Relaxed point defects in Ga4SnSb2Te (I-42m)

Each is one defect in a periodic cell, named by the atoms that it adds and removes. Nearby atoms may have rearranged, and its site needn't be the most stable one. Unless it was free, the lattice is the bulk crystal's, which may come from another functional.

One interstitial Ga atom (Ga33Sb16Sn8Te8), relaxed in r2SCAN+rVV10 with the lattice free:
65
Lattice="-12.3133 0 0 0 -12.3482 0 -12.3133 -12.3482 12.3925" pbc="T T T"
Ga -13.82 -13.819 1.528
Ga -7.629 -13.842 1.532
Ga -10.84 -10.851 1.526
Ga -4.687 -10.866 1.544
Ga -13.8 -7.678 1.526
Ga -7.64 -7.664 1.544
Ga -10.82 -4.711 1.528
Ga -4.697 -4.688 1.532
Sb -9.197 -12.303 3.028
Sb -3.129 -6.227 3.028
Sb -12.32 -3.091 3.026
Sb -3.085 -12.342 3.073
Sb -12.32 -9.265 3.058
Sb -6.163 -9.265 3.071
Sb -9.241 -6.188 3.073
Sb -6.163 -3.091 3.071
Ga -10.65 -13.907 4.534
Ga -13.991 -4.623 4.534
Ga -4.579 -13.932 4.586
Ga -13.927 -10.724 4.588
Ga -7.746 -10.737 4.608
Ga -10.713 -7.805 4.588
Ga -4.581 -7.792 4.608
Ga -7.748 -4.598 4.586
Sn -15.452 -15.439 6.171
Ga -12.32 -15.439 6.171
Sn -9.188 -15.439 6.171
Te -12.32 -12.293 6.171
Te -6.163 -12.347 6.171
Sn -15.408 -9.265 6.171
Sn -9.232 -9.265 6.171
Te -12.32 -6.236 6.171
Te -6.163 -6.182 6.171
Ga -16.894 -10.737 7.734
Ga -7.746 -7.792 7.734
Ga -10.65 -16.971 7.808
Ga -16.892 -16.946 7.756
Ga -13.991 -13.907 7.808
Ga -7.748 -13.932 7.756
Ga -10.713 -10.724 7.754
Ga -13.927 -7.805 7.754
Sb -21.511 -18.575 9.315
Sb -15.399 -18.536 9.27
Sb -18.477 -15.439 9.271
Sb -12.32 -15.439 9.316
Sb -15.443 -12.303 9.315
Sb -9.241 -12.342 9.27
Sb -18.477 -9.265 9.271
Sb -12.32 -9.265 9.284
Ga -17 -20.012 10.799
Ga -10.84 -20.027 10.816
Ga -13.82 -17.059 10.814
Ga -19.943 -17.036 10.81
Ga -17.011 -13.842 10.81
Ga -10.82 -13.819 10.814
Ga -19.953 -10.866 10.799
Ga -13.8 -10.851 10.816
Te -21.551 -21.613 12.367
Te -15.403 -21.613 12.367
Sn -18.477 -18.529 12.367
Sn -12.32 -18.534 12.367
Te -21.549 -15.439 12.367
Te -15.404 -15.439 12.367
Sn -18.477 -12.349 12.367
Sn -12.32 -12.344 12.367
